Relaxed surfaces of Y6Al3LiSe14 (P3)

Miller indices refer to the conventional cell with roughly a = 10.0 Å, c = 6.4 Å. A slab's termination, or an adsorbate's site, needn't be the most stable one. Unless it was free, the lattice is the bulk crystal's, which may come from another functional.

A (02-21) slab (9 Al, 3 Li, 42 Se and 18 Y atoms), relaxed in r2SCAN+rVV10 with the first 24 atoms held:
72
Lattice="10.024 0 0 5.012 15.4821 0 0 0 25.4407" pbc="T T F"
Se 10.024 5.723 11.244
Se 9.809 9.699 11.351
Se 5.178 14.96 11.448
Se 5.012 1.413 11.82
Se 10.267 13.156 11.874
Y 12.358 15.244 11.858
Li 5.012 12.493 12.334
Y 8.028 14.916 12.343
Y 10.328 3.187 12.559
Se 6.745 4.9 12.634
Y 4.674 7.008 12.59
Al 10.024 7.681 12.57
Y 12.047 10.754 12.816
Se 3.036 4.664 12.983
Se 4.881 9.821 13.023
Al 5.012 3.365 13.142
Y 7.697 10.458 13.252
Se 11.985 8.003 13.856
Se 8.298 1.45 13.954
Se 13.119 13.261 13.958
Se 1.857 1.323 14.142
Al 5.012 15.075 14.082
Se 8.278 7.794 14.164
Se 6.762 13.099 14.197
Se 10.005 0.265 7.463
Se 9.518 4.342 7.756
Se 10.333 7.852 7.927
Se 5.041 9.762 7.885
Se 10.083 11.587 8.027
Y 12.232 9.773 8.618
Li 4.993 7.239 8.703
Al 9.92 2.196 8.771
Se 4.91 4.547 8.762
Y 8.334 9.554 8.935
Se 11.631 15.183 9.006
Y 11.753 5.492 9.113
Y 5.404 13.649 9.111
Y 4.542 1.752 9.19
Se 8.051 14.772 9.313
Al 10.068 13.471 9.499
Y 7.585 4.973 9.83
Se 1.913 2.729 10.044
Se 3.075 7.771 10.354
Al 5.084 9.9 10.376
Se 13.305 11.731 10.354
Se 6.748 7.749 10.483
Se 6.93 11.534 10.531
Se 8.293 2.363 10.561
Se 9.973 14.987 14.949
Se 10.159 4.717 14.958
Se 10.018 11.037 14.956
Se 5.372 3.029 15.49
Y 7.348 5.163 15.526
Se 4.893 6.662 15.503
Y 2.864 4.505 15.929
Y 10.4 8.333 16.166
Al 4.795 8.908 16.151
Se 6.556 10.347 16.226
Li 10.22 2.307 16.339
Y 4.442 12.372 16.262
Y 7.173 0.671 16.387
Al 10.05 13.05 16.423
Y 2.693 0.055 16.581
Se 14.916 15.139 16.612
Se 12.893 9.973 16.809
Al 9.806 5.085 17.515
Se 8.218 3.242 17.64
Se 8.296 6.903 17.56
Se 12.092 13.532 17.564
Se 2.311 2.516 17.722
Se 11.823 6.306 17.795
Se 8.259 13.243 17.908

A (02-21) slab (9 Al, 3 Li, 42 Se and 18 Y atoms), relaxed in r2SCAN+rVV10 with the first 30 atoms held:
72
Lattice="10.024 0 0 5.012 15.4821 0 0 0 26.1146" pbc="T T F"
Se 8.298 1.45 11.034
Se 13.119 13.261 11.038
Se 1.857 1.323 11.222
Se 8.278 7.794 11.244
Al 5.012 15.075 11.162
Se 6.762 13.099 11.277
Se 10.024 11.03 11.918
Se 9.809 15.006 12.025
Se 10.19 4.785 12.122
Se 5.255 2.981 12.548
Y 7.346 5.069 12.532
Se 5.012 6.72 12.494
Li 10.024 2.318 13.008
Y 3.016 4.741 13.017
Y 10.328 8.494 13.233
Al 10.024 12.988 13.244
Se 6.745 10.207 13.308
Y 4.674 12.315 13.264
Y 7.035 0.579 13.49
Se 13.06 9.971 13.657
Se 14.905 15.129 13.696
Al 5.012 8.672 13.816
Y 2.685 0.283 13.926
Se 11.985 13.31 14.53
Se 8.108 3.086 14.632
Se 8.298 6.757 14.628
Al 10.024 4.9 14.756
Se 11.881 6.63 14.816
Se 8.278 13.101 14.838
Se 1.75 2.924 14.871
Se 8.301 2.17 7.308
Se 10.065 5.958 7.975
Se 9.458 9.872 8.437
Se 10.465 13.385 8.562
Se 5.359 14.846 8.634
Se 4.903 1.509 8.728
Y 7.447 0.049 8.76
Y 9.256 3.68 9.202
Al 9.907 7.722 9.423
Se 4.911 9.909 9.477
Li 5.018 12.531 9.467
Y 8.199 14.95 9.539
Se 6.686 4.986 9.738
Y 11.693 11.092 9.705
Y 4.446 7.138 9.867
Al 4.955 3.353 10.148
Se 3.018 4.737 10.106
Y 7.557 10.394 10.477
Se 11.919 8.219 10.74
Se 5 0.884 15.658
Se 5.013 4.893 15.733
Se 10.188 10.04 15.678
Y 7.357 10.541 16.148
Se 5.377 8.383 16.204
Se 4.933 12.034 16.204
Al 6.107 2.878 16.272
Al 4.84 14.366 16.402
Y 12.936 9.951 16.557
Y 10.421 13.644 16.8
Se 1.633 0.203 16.949
Y 9.583 2.183 16.883
Li 10.25 7.723 16.978
Y 2.688 5.601 17.129
Y 7.251 6.193 17.115
Se 12.97 15.378 17.295
Se 10.013 4.96 17.352
Al 9.819 10.479 18.172
Se 8.297 12.255 18.241
Se 7.155 3.416 18.269
Se 12.386 7.885 18.395
Se 8.281 8.576 18.359
Se 11.848 11.671 18.488

A (10-10) slab (12 Al, 4 Li, 56 Se and 24 Y atoms), relaxed in r2SCAN+rVV10 with the first 48 atoms held:
96
Lattice="6.4096 0 0 0 20.0479 0 0 0 32.662" pbc="T T F"
Se 3.091 8.291 12.156
Se 3.091 18.315 12.156
Se 3.091 1.976 12.577
Se 3.091 12 12.577
Y 1.63 4.708 13.055
Y 1.63 14.732 13.055
Al 2.104 0 13.437
Se 6.156 0 13.437
Al 2.104 10.024 13.437
Se 6.156 10.024 13.437
Se 4.346 4.846 14.214
Se 4.346 14.869 14.214
Y 4.811 7.69 14.394
Y 4.811 17.714 14.394
Y 4.811 1.996 14.98
Y 4.811 12.02 14.98
Se 0.974 6.738 15.184
Se 0.974 16.762 15.184
Se 0.974 3.155 15.41
Se 0.974 13.179 15.41
Se 3.091 9.781 15.579
Se 3.091 19.805 15.579
Li 2.8 5.012 16.331
Al 5.918 5.012 16.331
Li 2.8 15.036 16.331
Al 5.918 15.036 16.331
Se 6.345 0.215 17.084
Se 6.345 10.239 17.084
Se 4.346 6.928 17.245
Se 4.346 16.952 17.245
Se 4.346 3.262 17.534
Se 4.346 13.286 17.534
Y 1.63 8.001 17.706
Y 1.63 18.025 17.706
Y 1.63 2.327 18.232
Y 1.63 12.351 18.232
Se 0.974 5.143 18.399
Se 0.974 15.167 18.399
Se 2.992 0 19.225
Al 5.357 0 19.225
Se 2.992 10.024 19.225
Al 5.357 10.024 19.225
Y 4.811 5.35 19.619
Y 4.811 15.374 19.619
Se 6.345 8.063 20.109
Se 6.345 18.087 20.109
Se 6.345 1.746 20.481
Se 6.345 11.77 20.481
Se 3.718 17.683 7.664
Li 3.036 10.015 7.842
Al 4.719 19.636 8.041
Se 0.148 5.075 8.287
Se 0.266 15.04 8.382
Se 3.927 1.701 8.586
Se 4.172 12.044 8.622
Se 4.22 8.079 8.758
Se 0.458 19.876 9.06
Y 1.414 2.835 9.281
Se 0.983 10.052 9.452
Y 1.744 12.761 9.574
Y 1.674 17.159 9.569
Y 1.771 7.385 9.703
Al 5.383 5.047 10.354
Al 5.497 14.933 10.444
Se 3.015 4.846 10.493
Y 4.806 10.21 10.628
Se 3.135 15.054 10.638
Y 4.824 0.449 11.098
Se 6.233 3.011 11.491
Se 6.268 13.056 11.653
Se 6.32 16.788 11.739
Se 6.319 6.661 11.8
Se 3.072 3.314 20.837
Se 3.081 13.334 20.832
Se 3.066 7.031 21.021
Se 3.026 17.028 21.125
Y 1.727 19.567 21.689
Y 1.628 9.773 21.843
Se 6.329 5.041 22.062
Se 6.306 15.105 22.072
Al 2.281 5.132 22.207
Al 1.893 14.018 22.796
Y 4.881 2.814 22.898
Y 4.946 12.674 22.859
Y 4.965 7.309 23.136
Se 4.141 10.019 23.227
Y 4.641 17.011 23.252
Se 3.958 20.017 23.606
Se 1.056 12.022 23.878
Se 0.996 8.117 24.027
Se 0.875 1.886 24.122
Se 3.49 4.952 24.235
Se 0.795 17.984 24.153
Al 6.161 19.996 24.328
Se 3.464 14.75 24.426
Li 2.241 10.046 24.94

A (2-1-11) slab (9 Al, 3 Li, 42 Se and 18 Y atoms), relaxed in r2SCAN+rVV10 with the first 26 atoms held:
72
Lattice="11.8981 0 0 -0.7696 11.8731 0 0 0 27.7975" pbc="T T F"
Se 0.727 2.534 11.862
Se 2.355 9.718 12.102
Se 2.524 5.717 12.251
Y 8.586 6.328 12.608
Se 5.934 7.668 12.922
Y 6.593 2.244 12.998
Y 2.307 0.486 13.146
Al 0.364 8.851 13.05
Se 5.4 11.285 13.259
Li 4.961 5.293 13.479
Se 9.288 1.446 13.598
Se 3.867 2.78 13.817
Se 11.129 10.773 13.849
Se 10.912 5.017 14.287
Y 8.04 10.588 14.352
Y 3.788 8.849 14.451
Se 7.269 4.66 14.563
Y 1.813 4.714 14.874
Se 8.995 7.919 14.943
Se 1.1 7.763 15.023
Al 10.562 2.805 15.054
Al 6.641 7.085 15.4
Se 0.848 2.006 15.493
Se 2.547 11.18 15.546
Se 4.18 6.218 15.81
Se 6.578 1.529 16.05
Se 7.25 4.111 7.423
Se 10.66 6.415 8.009
Al 8.712 5.245 8.861
Y 5.475 2.853 9
Se 2.776 3.92 8.998
Se 2.143 7.565 8.999
Se -0.46 11.209 9.349
Se 5.048 9.684 9.409
Y 9.937 8.712 9.486
Y 2.272 10.233 9.473
Li 1.661 1.643 9.62
Se 7.604 7.126 9.909
Y 0.514 5.4 10.103
Se 7.543 1.296 10.251
Y 4.543 7.049 10.472
Se 3.899 0.938 10.591
Se 9.77 4.101 10.72
Y 10.329 1.087 11.03
Al 6.195 10.969 11.03
Se 5.699 4.392 11.168
Se 8.477 10.274 11.442
Al 3.212 3.445 11.462
Se 11.06 7.44 11.612
Se 6.006 9.386 16.124
Y 0.231 9.973 16.691
Se 9.401 11.328 16.725
Y 10.179 6.073 16.855
Al 4.603 0.658 17.138
Y 5.691 4.213 17.15
Se 9.657 3.205 17.267
Li 8.528 8.906 17.529
Se 0.909 5.09 17.67
Se 7.417 6.438 17.703
Se 3.451 2.638 17.772
Al 2.83 6.433 18.137
Y 0.354 2.189 18.239
Se 2.664 8.724 18.162
Y 8.141 0.512 18.355
Se 10.79 8.278 18.458
Y 5.422 8.626 18.778
Se 0.492 11.505 18.985
Se 4.761 11.484 19.041
Al 10.057 10.786 19.191
Se 4.598 5.788 19.47
Se 7.795 9.907 19.772
Se 10.247 1.129 20.082

A (0001) slab (6 Al, 2 Li, 28 Se and 12 Y atoms), relaxed in r2SCAN+rVV10 with the first 21 atoms held:
48
Lattice="10.024 0 0 -5.012 8.681 0 0 0 29.0077" pbc="T T F"
Se -1.746 4.531 11.891
Se 1.961 4.903 11.891
Se -0.215 7.928 11.891
Se 1.857 0.921 12.929
Se 8.298 1.147 12.929
Se 4.881 6.613 12.929
Y 0.304 3.276 13.586
Y -2.327 6.78 13.586
Y 2.023 7.306 13.586
Al 5.012 2.894 14.06
Li 0 0 14.755
Se 0 5.787 14.948
Se 5.255 0.752 15.046
Se 3.036 3.754 15.046
Se 6.745 4.175 15.046
Se 0.166 2.117 16.302
Se -3.262 7.478 16.302
Se 3.096 7.767 16.302
Y 3.016 1.351 16.766
Y 7.346 1.937 16.766
Y 4.674 5.393 16.766
Al 5.012 2.894 8.088
Li 0 0 8.535
Se 5.144 0.666 8.555
Se 3.016 3.893 8.555
Se 6.875 4.122 8.555
Se 0.148 2.102 9.899
Se -3.266 7.502 9.899
Se 3.118 7.758 9.899
Y 2.909 1.41 10.298
Y 7.349 1.814 10.298
Y 4.779 5.457 10.298
Al 0 5.787 11.122
Al 0 0 11.393
Se 5.012 2.894 11.681
Al 0 5.787 17.255
Al 0 0 17.988
Se 5.012 2.894 18.12
Se -1.889 4.575 18.142
Se 1.994 4.758 18.142
Se -0.105 8.029 18.142
Se 1.859 1.001 19.402
Se 8.228 1.11 19.402
Se 4.949 6.571 19.402
Y 0.105 3.313 19.552
Y -2.196 6.934 19.552
Y 2.09 7.116 19.552
Se 0 5.787 21.074

A (20-21) slab (9 Al, 3 Li, 42 Se and 18 Y atoms), relaxed in r2SCAN+rVV10 with the first 24 atoms held:
72
Lattice="10.024 0 0 -5.012 15.4821 0 0 0 25.5079" pbc="T T F"
Se 5.012 3.475 11.244
Se 4.769 7.444 11.346
Se 0.131 12.58 11.418
Se 5.227 10.983 11.924
Y -2.685 13.03 11.924
Se 5.012 14.715 11.866
Al 0 10.207 12.308
Y 2.989 12.735 12.36
Y 5.35 0.959 12.559
Y -0.304 4.82 12.617
Al 5.012 5.427 12.566
Se 1.746 2.713 12.705
Y 7.008 8.533 12.806
Se 8.063 2.504 13.014
Al 0 1.191 13.192
Se -0.166 7.719 13.18
Y 2.678 8.205 13.291
Se 6.988 5.761 13.831
Se -1.857 10.905 13.892
Se -1.75 14.887 14.025
Se 1.726 10.777 14.08
Se 3.279 5.525 14.18
Li 0 12.933 14.154
Se 1.916 14.726 14.264
Se -0.021 13.549 7.378
Se -0.265 6.925 7.519
Se 4.388 2.094 7.731
Se 5.257 5.641 7.922
Se 5.096 9.403 8.043
Se -0.131 2.602 8.598
Y 7.179 7.51 8.656
Al -0.125 15.44 8.73
Al -0.132 5.033 8.907
Y 6.609 3.248 9.021
Y 3.356 7.412 8.969
Y 0.415 11.464 9.042
Se -3.419 12.999 9.026
Y 4.552 14.977 9.237
Se 3.06 12.607 9.288
Al 5.062 11.276 9.554
Y 2.599 2.703 9.931
Se 6.935 0.524 9.965
Se -1.722 9.606 10.289
Se 1.735 5.44 10.361
Se 8.006 5.405 10.375
Li 0.045 7.707 10.42
Se 1.909 9.403 10.503
Se 3.311 0.082 10.566
Se 4.903 12.785 14.845
Se 5.006 8.804 14.906
Se 5.135 2.279 15.04
Se -0.007 4.545 15.435
Se 0.251 0.892 15.581
Y 2.446 2.985 15.787
Y 7.864 2.565 15.941
Al -0.163 6.806 16.086
Y 5.38 6.1 16.277
Se 1.657 8.165 16.28
Y -0.403 10.261 16.317
Al 5.01 10.848 16.296
Y -2.881 13.983 16.315
Al 5.104 0.225 16.517
Y 2.716 13.531 16.597
Se -2.053 7.954 16.693
Se -0.087 13.132 16.824
Se -2.96 11.344 17.407
Se 3.301 4.797 17.615
Se 3.124 0.797 17.691
Se 7.071 4.454 17.677
Se 3.149 11.095 17.719
Se 7.094 0.514 17.813
Li 5.025 3.19 18.341
